Relaxed structures from a DFT study of interstitial H in amorphous In-Ga-Zn oxide (In:Ga:Zn = 1:1:2)

They can include metastable forms and reference structures, such as a clean host or a free molecule. Learned potentials proposed many of the starting structures, and made any amorphous part.

A periodic cell (Ga18HIn18O90Zn36, charge +1), relaxed in r2SCAN:
163
Lattice="12.9094 0 0 0 12.9094 0 0 0 12.9094" pbc="T T T"
Ga 9.474 0.154 0.087
O 6.058 6.045 0.072
O 7.446 8.912 0.063
Ga 7.558 2.753 0.168
O 4.257 3.61 0.208
Ga 9.24 8.434 0.237
O 2.76 10.418 0.331
O 6.471 1.315 0.385
O 0.396 4.852 0.515
O 2.625 7.224 0.485
Zn 3.873 11.924 0.48
In 11.116 5.604 0.598
Ga 3.573 8.814 0.612
O 9.301 6.691 0.752
O 5.793 11.634 0.773
O 0.731 0.241 0.884
Ga 12.043 8.935 0.941
Zn 7.64 5.875 1.103
O 3.542 0.808 1.206
Zn 12.297 11.861 1.275
Zn 6.342 9.846 1.355
O 10.306 9.258 1.503
O 10.979 3.704 1.551
O 7.699 3.891 1.637
In 0.937 6.724 1.575
O 9.066 12.3 1.672
Zn 5.245 1.411 1.937
In 3.242 4.089 1.969
O 4.765 8.887 1.989
Ga 1.909 0.868 2.106
O 0.491 8.701 2.128
Zn 7.181 12.298 2.064
O 1.653 2.668 2.363
In 12.893 3.95 2.477
O 12.003 6.146 2.542
Zn 9.474 3.777 2.649
O 1.807 5.333 2.9
O 7.054 6.414 2.924
O 7.392 10.44 2.918
O 4.688 2.93 2.985
Zn 6.241 4.482 2.973
O 4.528 5.505 3.013
In 9.519 10.513 2.996
O 11.882 11.098 3.037
O 6.411 0.642 3.294
In 5.193 7.406 3.359
O 2.191 12.786 3.622
H 10.68 1.62 3.827
Zn 8.594 7.068 3.766
Zn 12.893 9.425 3.814
O 11.62 1.296 3.898
O 9.144 2.434 4.059
O 9.53 5.364 4.098
Ga 7.513 1.669 4.306
O 9.423 8.675 4.309
Zn 2.996 5.627 4.412
Zn 2.981 11.167 4.414
Ga 11.544 12.36 4.359
O 9.791 11.899 4.539
O 12.503 4.207 4.561
In 11.566 6.132 4.579
Zn 6.465 10.198 4.586
O 6.663 3.391 4.706
Ga 4.798 3.021 4.84
O 1.482 10.082 4.841
O 4.847 11.306 4.936
O 6.011 8.38 4.96
O 3.393 7.351 5.08
Zn 2.598 0.848 5.174
Zn 8.594 4.019 5.175
O 12.701 7.925 5.193
O 3.482 4.103 5.45
In 12.415 2.444 5.529
O 4.417 1.402 5.608
Zn 1.756 8.234 5.683
Ga 5.543 12.86 5.663
O 7.272 0.606 5.815
O 12.45 12.446 5.931
Zn 8.711 12.228 6.05
Ga 8.96 8.976 6.073
O 7.781 10.442 6.138
O 1.429 2.005 6.171
Zn 0.831 11.05 6.427
O 10.986 6.234 6.619
In 4.772 8.086 6.585
O 2.542 12.143 6.651
Zn 2.288 3.703 6.836
O 8.219 7.442 6.811
O 11.032 2.183 7.005
O 8.828 4.209 7.038
O 3 9.343 6.994
O 10.454 9.319 7.127
Ga 9.293 6.008 7.244
Zn 11.421 0.288 7.426
In 11.998 7.93 7.392
Ga 3.863 11.007 7.487
O 5.353 12.282 7.49
Zn 1.685 0.715 7.701
O 1.067 7.294 7.718
O 9.651 12.582 7.687
O 5.715 6.628 7.812
O 5.343 9.681 7.921
Zn 6.848 10.848 7.851
Ga 9.891 3.123 8.073
O 0.298 10.236 8.143
O 3.18 4.964 8.247
Zn 10.165 10.642 8.406
O 1.161 3.606 8.464
O 0 0.654 8.636
Zn 5.155 0.937 8.639
Zn 1.258 5.618 8.733
Zn 7.375 7.292 8.668
In 1.88 8.979 8.794
Ga 4.447 6.054 8.934
O 3.106 0.971 9.026
O 5.213 2.832 9.045
O 8.963 6.104 9.07
O 8.29 10.807 9.091
O 11.073 3.996 9.215
Zn 12.722 2.539 9.263
O 3.584 7.7 9.391
O 3.275 10.877 9.355
Zn 12.838 11.722 9.423
O 9.065 2.214 9.532
In 3.223 3.225 9.549
O 11.696 7.109 9.465
In 8.768 12.901 9.594
O 6.748 0.684 9.89
Zn 6.934 2.65 9.945
Ga 10.566 5.743 9.888
O 10.951 11.601 9.872
In 4.881 9.386 10.006
O 6.791 8.236 10.219
Ga 2.885 12.498 10.273
O 4.346 5.37 10.695
O 1.206 5.775 10.713
O 1.391 8.712 10.849
O 6.014 10.857 10.862
O 1.171 12.141 10.939
Zn 12.807 7.401 11
In 7.898 9.993 10.991
O 12.39 2.398 11.219
In 10.387 2.981 11.202
O 2.244 2.755 11.285
In 2.852 6.974 11.32
O 4.059 0.122 11.591
O 6.893 3.663 11.592
O 10.457 5.018 11.587
O 9.777 9.309 11.604
Zn 10.957 10.875 11.644
O 8.464 12.221 11.637
Zn 0.895 4.037 11.784
In 6.242 12.691 11.796
O 4.435 8.426 11.889
Zn 0.044 0.709 12.036
Zn 6.255 7.618 12
Zn 1.327 10.37 11.957
Ga 5.369 4.639 12.069
Zn 3.495 1.881 12.444
O 9.187 1.983 12.594
O 11.218 12.672 12.62
O 12.17 7.39 12.833
O 12.484 10.366 12.803

A periodic cell (Ga18HIn18O90Zn36, charge +1), relaxed in HSE06:
163
Lattice="12.9094 0 0 0 12.9094 0 0 0 12.9094" pbc="T T T"
Ga 9.468 0.156 0.079
O 6.086 6.049 0.06
O 7.449 8.911 0.056
Ga 7.559 2.755 0.153
O 4.256 3.638 0.212
Ga 9.238 8.435 0.233
O 6.458 1.331 0.345
O 2.769 10.423 0.338
O 0.396 4.866 0.513
O 2.609 7.247 0.469
Zn 3.884 11.935 0.471
In 11.126 5.604 0.598
Ga 3.576 8.819 0.607
O 9.317 6.692 0.734
O 5.802 11.64 0.761
O 0.71 0.263 0.908
Ga 12.034 8.93 0.945
Zn 7.659 5.872 1.098
O 3.537 0.818 1.198
Zn 6.346 9.851 1.348
Zn 12.291 11.863 1.28
O 10.298 9.256 1.505
O 11.001 3.721 1.565
O 7.71 3.887 1.626
In 0.94 6.725 1.568
O 9.067 12.287 1.654
Zn 5.248 1.425 1.917
In 3.257 4.095 1.976
O 4.778 8.863 1.972
Ga 1.911 0.883 2.104
O 0.476 8.685 2.129
Zn 7.187 12.292 2.061
O 1.661 2.685 2.347
In 0.003 3.969 2.47
O 12.02 6.139 2.549
Zn 9.485 3.757 2.647
O 1.831 5.345 2.878
O 7.072 6.41 2.923
O 7.392 10.439 2.916
O 4.699 2.944 2.982
Zn 6.255 4.482 2.974
O 4.544 5.516 3.022
In 9.509 10.506 2.993
O 11.876 11.095 3.044
O 6.434 0.671 3.249
In 5.225 7.402 3.343
O 2.205 12.803 3.616
Zn 8.616 7.048 3.778
Zn 12.899 9.415 3.816
O 11.594 1.286 3.931
H 10.659 1.612 3.859
O 9.138 2.428 4.064
O 9.549 5.355 4.112
Ga 7.505 1.668 4.303
O 9.407 8.681 4.312
Zn 3.013 5.632 4.408
Zn 2.974 11.173 4.406
Ga 11.53 12.346 4.366
O 9.783 11.878 4.533
O 12.528 4.201 4.555
In 11.585 6.111 4.582
Zn 6.466 10.193 4.589
O 6.664 3.387 4.709
Ga 4.802 3.023 4.834
O 1.482 10.075 4.844
O 4.85 11.318 4.916
O 5.973 8.383 4.955
O 3.371 7.34 5.12
Zn 2.596 0.853 5.179
Zn 8.602 4.008 5.183
O 12.689 7.907 5.202
O 3.483 4.096 5.442
In 12.409 2.448 5.522
O 4.422 1.404 5.591
Zn 1.744 8.232 5.698
Ga 5.528 12.854 5.676
O 7.261 0.583 5.787
O 12.431 12.421 5.934
Zn 8.707 12.215 6.048
Ga 8.968 8.964 6.079
O 7.784 10.424 6.147
O 1.412 2.005 6.166
Zn 0.834 11.049 6.43
O 10.985 6.213 6.614
In 4.751 8.091 6.583
O 2.544 12.148 6.651
Zn 2.286 3.701 6.826
O 8.23 7.425 6.806
O 11.041 2.193 6.999
O 8.835 4.198 7.045
O 2.994 9.351 7.01
O 10.453 9.289 7.15
Ga 9.298 5.994 7.248
Zn 11.414 0.294 7.419
In 11.983 7.895 7.395
Ga 3.849 11.008 7.504
O 5.341 12.277 7.492
Zn 1.675 0.716 7.7
O 1.048 7.303 7.737
O 9.643 12.58 7.691
O 5.69 6.644 7.812
Zn 6.841 10.829 7.849
O 5.329 9.678 7.923
Ga 9.897 3.113 8.078
O 0.321 10.254 8.155
O 3.182 4.96 8.262
Zn 10.155 10.635 8.415
O 1.177 3.597 8.467
O 12.902 0.655 8.635
Zn 5.145 0.928 8.652
Zn 1.272 5.618 8.744
Zn 7.365 7.272 8.662
In 1.871 8.983 8.797
Ga 4.433 6.067 8.942
O 3.094 0.966 9.031
O 5.194 2.828 9.045
O 8.96 6.093 9.069
O 8.281 10.813 9.096
O 11.067 3.99 9.22
Zn 12.727 2.536 9.267
O 3.573 7.713 9.394
O 3.284 10.883 9.367
Zn 12.841 11.729 9.431
O 9.086 2.195 9.535
In 3.212 3.213 9.535
O 11.681 7.094 9.472
In 8.758 12.899 9.587
O 6.749 0.687 9.886
Zn 6.913 2.652 9.948
Ga 10.555 5.731 9.899
O 10.957 11.591 9.87
In 4.882 9.389 10.002
O 6.79 8.243 10.208
Ga 2.884 12.499 10.281
O 4.363 5.416 10.707
O 1.219 5.79 10.716
O 1.387 8.719 10.845
O 6.019 10.851 10.865
O 1.178 12.143 10.95
Zn 12.806 7.403 10.999
In 7.893 9.987 10.983
O 12.387 2.398 11.219
In 10.393 2.974 11.199
O 2.269 2.781 11.282
In 2.851 6.996 11.315
O 4.068 0.127 11.584
O 6.885 3.67 11.588
O 10.461 5.001 11.592
O 9.761 9.319 11.606
Zn 10.954 10.876 11.646
O 8.462 12.238 11.622
Zn 0.912 4.054 11.785
In 6.248 12.686 11.787
O 4.431 8.439 11.881
Zn 6.248 7.63 11.994
Zn 1.325 10.369 11.972
Zn 0.028 0.711 12.053
Ga 5.37 4.657 12.069
Zn 3.515 1.896 12.439
O 9.193 1.99 12.594
O 11.209 12.67 12.622
O 12.16 7.391 12.835
O 12.478 10.362 12.815

A periodic cell (Ga18HIn18O90Zn36, charge +1), relaxed in r2SCAN:
163
Lattice="12.9094 0 0 0 12.9094 0 0 0 12.9094" pbc="T T T"
Ga 9.5 0.141 0.105
O 7.466 8.909 0.091
Ga 7.569 2.742 0.218
O 6.022 6.041 0.15
Ga 9.258 8.409 0.238
O 4.267 3.572 0.251
O 2.763 10.414 0.312
O 6.462 1.317 0.389
O 0.357 4.83 0.512
O 2.639 7.201 0.523
Zn 3.883 11.912 0.455
In 11.108 5.602 0.583
Ga 3.56 8.813 0.639
O 9.264 6.646 0.7
O 0.802 0.172 0.813
O 5.806 11.631 0.797
Ga 12.059 8.933 0.934
O 3.556 0.782 1.204
Zn 7.601 5.901 1.179
Zn 12.334 11.849 1.254
Zn 6.345 9.838 1.381
O 10.32 9.207 1.516
O 10.891 3.746 1.636
In 0.921 6.711 1.572
O 7.621 3.882 1.704
O 9.074 12.268 1.67
Zn 5.239 1.418 1.948
In 3.18 4.06 1.973
O 4.766 8.876 2.005
Ga 1.911 0.857 2.077
O 0.524 8.702 2.104
Zn 7.195 12.301 2.108
O 1.594 2.662 2.222
In 12.857 3.936 2.485
O 11.957 6.202 2.519
Zn 9.366 4.012 2.686
O 1.723 5.299 2.931
O 7.41 10.433 2.932
Zn 6.107 4.429 2.977
O 4.443 5.465 3.019
O 6.975 6.383 2.991
In 9.534 10.499 2.981
O 11.868 11.045 2.99
O 4.566 2.859 3.059
O 6.497 0.744 3.268
In 5.098 7.389 3.387
O 2.053 12.899 3.68
Zn 0.086 9.454 3.796
O 12.062 1.178 3.888
Zn 8.427 7.177 3.859
O 9.059 2.658 4.197
O 9.408 5.459 4.165
O 9.438 8.688 4.338
Ga 11.535 12.342 4.271
Ga 7.464 1.754 4.4
Zn 2.924 5.575 4.447
O 12.274 4.19 4.528
In 11.53 6.226 4.544
O 9.779 11.961 4.496
Zn 6.479 10.183 4.602
Zn 2.997 11.438 4.576
O 6.5 3.416 4.768
O 1.573 10.101 4.827
Zn 0.87 0.861 4.887
In 11.035 2.64 4.927
Ga 4.589 2.925 4.907
O 4.948 11.379 4.887
O 3.459 7.292 5.045
O 6.058 8.343 4.953
Zn 8.209 4.31 5.221
O 12.77 7.938 5.182
O 3.212 3.984 5.448
Zn 1.851 8.265 5.647
Ga 5.595 12.849 5.761
O 7.315 0.636 5.859
O 4.475 1.399 5.893
O 12.474 12.29 5.879
Ga 9.011 8.997 6.111
Zn 8.733 12.222 6.05
O 7.818 10.446 6.151
O 1.312 1.742 6.469
Zn 0.906 10.974 6.463
O 11.007 6.279 6.594
In 4.859 7.984 6.603
O 2.711 11.879 6.622
Zn 1.91 3.55 6.732
O 8.238 7.469 6.834
O 10.775 2.15 6.877
Zn 2.91 0.835 6.987
O 8.798 4.28 7.029
O 3.099 9.19 7.021
O 10.516 9.319 7.143
Zn 11.41 0.335 7.231
Ga 9.339 6.053 7.264
In 12.068 7.93 7.389
Ga 3.982 10.849 7.526
O 5.443 12.214 7.562
O 1.114 7.283 7.728
O 9.697 12.544 7.684
H 0.581 1.051 7.775
O 5.782 6.556 7.854
O 5.442 9.594 7.95
Zn 6.925 10.804 7.895
Ga 9.8 3.128 8.067
O 0.353 10.205 8.166
O 3.238 4.947 8.27
Zn 10.248 10.652 8.418
O 12.863 0.77 8.513
O 1.147 3.673 8.492
Zn 5.293 0.907 8.721
Zn 1.365 5.636 8.742
Zn 7.409 7.275 8.718
In 1.938 8.935 8.818
O 3.231 0.943 8.937
Ga 4.497 6.01 8.986
O 5.28 2.822 9.102
O 9.013 6.12 9.089
O 8.372 10.776 9.122
O 11.052 3.968 9.162
Zn 12.698 2.647 9.273
Zn 12.902 11.774 9.328
O 3.645 7.671 9.433
O 3.335 10.813 9.369
In 3.239 3.181 9.46
O 11.744 7.091 9.461
O 9.054 2.218 9.557
In 8.832 12.877 9.609
Ga 10.62 5.725 9.879
O 11.033 11.653 9.864
O 6.828 0.674 9.95
Zn 6.975 2.659 10.018
In 4.924 9.348 10.055
Ga 2.928 12.492 10.187
O 6.828 8.207 10.275
O 1.25 5.775 10.74
O 4.401 5.388 10.759
O 1.204 12.16 10.849
O 1.431 8.698 10.865
O 6.058 10.852 10.856
Zn 12.849 7.388 11.004
In 7.931 9.979 11.019
O 12.387 2.376 11.201
O 2.28 2.747 11.237
In 10.383 2.953 11.211
In 2.9 6.956 11.357
O 4.072 0.105 11.555
O 10.512 4.984 11.567
O 9.812 9.304 11.619
Zn 10.989 10.88 11.622
O 6.933 3.686 11.656
O 8.51 12.2 11.65
Zn 0.959 4.04 11.792
In 6.271 12.671 11.825
O 4.461 8.422 11.938
Zn 1.344 10.389 11.92
Zn 0.072 0.7 12.01
Ga 5.38 4.622 12.126
Zn 6.272 7.596 12.056
Zn 3.507 1.859 12.419
O 9.197 1.976 12.631
O 11.243 12.677 12.622
O 12.173 7.384 12.825
O 12.503 10.354 12.779

A periodic cell (Ga18HIn18O90Zn36, charge +1), relaxed in HSE06:
163
Lattice="12.9094 0 0 0 12.9094 0 0 0 12.9094" pbc="T T T"
Ga 9.496 0.147 0.1
O 7.467 8.907 0.089
Ga 7.569 2.745 0.21
O 6.048 6.049 0.151
Ga 9.253 8.408 0.235
O 4.258 3.601 0.259
O 2.767 10.425 0.325
O 6.45 1.331 0.358
Zn 3.891 11.927 0.448
O 0.361 4.84 0.509
O 2.62 7.229 0.511
In 11.114 5.6 0.581
Ga 3.559 8.824 0.646
O 9.278 6.648 0.697
O 0.78 0.194 0.831
O 5.813 11.639 0.787
Ga 12.049 8.927 0.935
O 3.547 0.798 1.196
Zn 7.614 5.905 1.187
Zn 12.328 11.848 1.256
Zn 6.343 9.841 1.379
O 10.311 9.207 1.513
O 10.909 3.758 1.641
In 0.922 6.707 1.567
O 7.628 3.882 1.697
O 9.077 12.263 1.658
Zn 5.237 1.428 1.936
In 3.19 4.057 1.989
O 4.771 8.855 2.002
Ga 1.909 0.869 2.075
O 0.505 8.68 2.106
Zn 7.201 12.298 2.106
O 1.596 2.674 2.227
In 12.868 3.951 2.476
O 11.973 6.182 2.526
Zn 9.372 3.993 2.683
O 1.74 5.304 2.916
O 7.411 10.434 2.929
Zn 6.117 4.436 2.988
O 4.451 5.472 3.026
O 6.982 6.384 3.002
In 9.525 10.492 2.974
O 11.862 11.033 2.993
O 4.57 2.867 3.069
O 6.522 0.773 3.228
In 5.108 7.386 3.392
O 2.057 12.902 3.67
Zn 0.086 9.435 3.799
O 12.038 1.154 3.897
Zn 8.452 7.155 3.87
O 9.062 2.654 4.204
O 9.423 5.444 4.172
O 9.423 8.697 4.338
Ga 11.52 12.319 4.274
Ga 7.46 1.756 4.393
Zn 2.938 5.574 4.444
O 12.279 4.166 4.521
In 11.547 6.196 4.546
O 9.771 11.936 4.492
Zn 6.483 10.18 4.604
Zn 2.998 11.431 4.566
O 6.503 3.413 4.773
O 1.568 10.089 4.831
Zn 0.851 0.829 4.876
In 11.037 2.627 4.916
Ga 4.591 2.929 4.914
O 4.959 11.397 4.86
O 6.027 8.35 4.959
O 3.458 7.288 5.056
Zn 8.223 4.293 5.235
O 12.763 7.907 5.189
O 3.214 3.985 5.457
Zn 1.85 8.262 5.656
O 7.307 0.622 5.831
Ga 5.586 12.846 5.767
O 4.482 1.405 5.897
O 12.458 12.275 5.876
Zn 8.728 12.213 6.047
Ga 9.021 8.988 6.114
O 7.825 10.432 6.162
O 1.311 1.712 6.456
Zn 0.911 10.976 6.464
O 11.003 6.256 6.587
In 4.845 7.99 6.606
O 2.727 11.867 6.609
Zn 1.863 3.525 6.686
O 8.251 7.457 6.831
O 10.764 2.152 6.86
Zn 2.913 0.819 6.981
O 8.795 4.274 7.046
O 3.097 9.187 7.035
Zn 11.399 0.337 7.229
O 10.52 9.29 7.162
Ga 9.342 6.043 7.271
In 12.056 7.892 7.386
Ga 3.977 10.846 7.541
O 5.439 12.212 7.558
O 1.099 7.295 7.744
O 9.688 12.539 7.688
H 0.569 1.049 7.764
O 5.761 6.578 7.861
Zn 6.921 10.791 7.893
O 5.43 9.597 7.955
Ga 9.804 3.119 8.069
O 0.382 10.231 8.175
O 3.249 4.957 8.312
Zn 10.237 10.64 8.426
O 12.855 0.777 8.5
O 1.157 3.673 8.467
Zn 5.294 0.903 8.725
Zn 1.385 5.638 8.748
Zn 7.404 7.263 8.719
In 1.929 8.942 8.82
O 3.23 0.939 8.932
Ga 4.494 6.036 9.011
O 5.271 2.819 9.101
O 9.013 6.116 9.09
O 8.364 10.781 9.131
O 11.047 3.964 9.16
Zn 12.708 2.654 9.268
Zn 12.907 11.785 9.337
In 3.237 3.17 9.43
O 3.637 7.697 9.444
O 3.345 10.823 9.377
O 11.733 7.074 9.464
O 9.073 2.202 9.559
In 8.824 12.873 9.605
O 6.832 0.677 9.949
Ga 10.611 5.713 9.887
O 11.039 11.642 9.861
Zn 6.962 2.662 10.022
In 4.926 9.358 10.058
Ga 2.932 12.496 10.191
O 6.823 8.217 10.269
O 1.267 5.797 10.742
O 4.431 5.46 10.79
O 1.424 8.71 10.859
O 6.064 10.851 10.863
O 1.215 12.167 10.855
Zn 12.848 7.392 11.001
In 7.925 9.975 11.017
O 12.379 2.369 11.189
O 2.309 2.779 11.22
In 10.389 2.944 11.207
In 2.899 6.989 11.358
O 4.082 0.113 11.547
O 10.514 4.967 11.57
O 9.795 9.311 11.621
Zn 10.984 10.88 11.623
O 8.51 12.216 11.64
O 6.92 3.69 11.657
Zn 0.993 4.069 11.79
In 6.278 12.671 11.82
O 4.455 8.447 11.94
Zn 1.343 10.392 11.935
Zn 0.054 0.701 12.021
Ga 5.381 4.642 12.139
Zn 6.258 7.608 12.054
Zn 3.526 1.877 12.409
O 9.2 1.985 12.63
O 11.233 12.673 12.623
O 12.161 7.381 12.825
O 12.497 10.349 12.788

A periodic cell (Ga18HIn18O90Zn36, charge -1), relaxed in r2SCAN:
163
Lattice="12.9094 0 0 0 12.9094 0 0 0 12.9094" pbc="T T T"
Ga 9.512 0.138 0.068
O 6.026 6.063 0.133
O 7.461 8.9 0.119
Ga 7.574 2.747 0.167
Ga 9.243 8.373 0.242
O 4.298 3.592 0.284
O 2.787 10.398 0.318
O 6.434 1.348 0.361
O 0.378 4.804 0.503
In 11.117 5.525 0.504
O 2.646 7.19 0.506
Zn 3.911 11.899 0.471
O 9.276 6.593 0.627
Ga 3.583 8.792 0.624
O 0.801 0.174 0.788
O 5.83 11.654 0.808
Ga 12.039 8.87 0.961
O 3.587 0.782 1.22
Zn 7.609 5.883 1.155
Zn 12.348 11.84 1.258
Zn 6.362 9.866 1.393
In 0.924 6.68 1.541
O 10.301 9.156 1.543
O 10.92 3.71 1.611
O 7.634 3.885 1.673
O 9.109 12.266 1.654
Ga 1.921 0.855 2.032
Zn 5.267 1.448 1.957
In 3.188 4.064 1.983
O 4.784 8.88 1.989
O 0.53 8.663 2.104
Zn 7.231 12.333 2.087
O 1.611 2.655 2.249
In 12.86 3.922 2.473
O 11.954 6.196 2.466
Zn 9.392 3.969 2.647
Zn 6.11 4.429 2.944
O 1.733 5.302 2.935
O 4.467 5.507 2.97
O 7.004 6.416 2.966
O 7.414 10.473 2.95
In 9.547 10.53 2.979
O 11.873 11.04 2.995
O 4.586 2.887 3.068
O 6.569 0.795 3.233
In 5.141 7.418 3.389
O 2.037 12.86 3.612
O 12.073 1.182 3.823
Zn 8.48 7.214 3.789
Zn 0.121 9.483 3.773
O 9.455 5.508 4.061
O 9.116 2.664 4.186
O 9.436 8.731 4.328
Ga 11.561 12.361 4.277
Ga 7.51 1.769 4.418
Zn 2.965 5.616 4.416
O 12.258 4.215 4.492
In 11.56 6.254 4.5
O 9.8 11.984 4.506
Zn 6.482 10.271 4.63
Zn 2.993 11.527 4.646
O 6.563 3.452 4.725
Zn 0.949 0.948 4.777
O 1.619 10.119 4.796
Ga 4.646 2.945 4.929
O 6.083 8.409 4.947
In 11.106 2.62 4.953
O 3.508 7.333 5.025
O 4.93 11.431 4.963
Zn 8.256 4.376 5.109
O 12.817 7.965 5.148
O 3.36 4.106 5.472
Zn 1.889 8.29 5.611
Ga 5.555 0.027 5.821
O 7.335 0.633 5.859
O 4.514 1.486 5.942
O 12.516 12.308 5.855
Ga 8.996 9.036 6.1
Zn 8.802 12.27 6.103
O 7.827 10.5 6.171
O 1.196 1.978 6.263
Zn 0.874 10.933 6.426
O 11.039 6.364 6.541
In 4.896 8.042 6.603
Zn 2.073 3.577 6.74
O 2.601 11.959 6.702
O 8.233 7.513 6.842
O 10.726 2.099 6.863
O 8.871 4.38 6.89
O 3.119 9.231 6.999
O 10.505 9.329 7.118
Ga 9.384 6.126 7.228
Zn 11.554 0.36 7.314
In 12.114 7.996 7.377
Zn 1.88 0.697 7.508
Ga 3.94 10.927 7.533
O 5.413 12.241 7.596
O 1.138 7.234 7.703
O 9.797 12.55 7.723
O 5.791 6.578 7.851
Zn 6.912 10.881 7.914
Ga 9.757 3.185 7.973
O 5.443 9.641 7.951
O 0.351 10.054 8.083
O 3.207 4.965 8.255
Zn 10.195 10.644 8.42
O 1.204 3.588 8.529
O 0.116 0.568 8.552
Zn 5.185 0.96 8.662
Zn 1.309 5.588 8.738
Zn 7.439 7.262 8.728
In 1.967 8.885 8.791
O 3.14 0.92 9.012
Ga 4.488 6.004 8.952
O 5.193 2.853 9.066
O 11.103 3.879 9.071
O 9.064 6.109 9.054
O 8.346 10.887 9.148
Zn 12.779 2.42 9.193
Zn 0.033 11.655 9.334
O 8.768 2.512 9.37
O 11.783 6.992 9.424
O 3.663 7.671 9.416
O 3.323 10.8 9.383
In 3.189 3.191 9.49
In 8.848 0.118 9.624
Ga 10.664 5.608 9.834
O 6.786 0.71 9.928
Zn 6.907 2.75 9.911
O 11.182 11.285 9.878
In 4.939 9.351 10.038
H 10.41 0.912 10.343
O 6.861 8.227 10.266
Ga 2.923 12.46 10.255
O 4.401 5.393 10.739
O 1.248 5.739 10.737
O 1.433 8.662 10.849
O 6.033 10.831 10.914
O 1.218 12.081 10.906
In 10.386 2.767 11.024
Zn 12.842 7.356 10.979
In 7.947 10.036 11.032
O 12.493 2.394 11.185
O 2.344 2.766 11.307
In 2.894 6.934 11.337
O 10.548 4.824 11.504
O 4.083 0.085 11.591
O 6.89 3.694 11.632
O 9.788 9.267 11.637
Zn 11.026 10.794 11.667
O 8.458 12.186 11.679
Zn 0.878 3.961 11.751
In 6.276 12.698 11.798
O 4.458 8.402 11.913
Zn 1.345 10.334 11.944
Zn 0.062 0.665 11.966
Zn 6.287 7.617 12.041
Ga 5.372 4.639 12.124
Zn 3.57 1.862 12.441
O 9.196 1.974 12.621
O 11.256 12.62 12.629
O 12.16 7.35 12.8
O 12.525 10.301 12.844
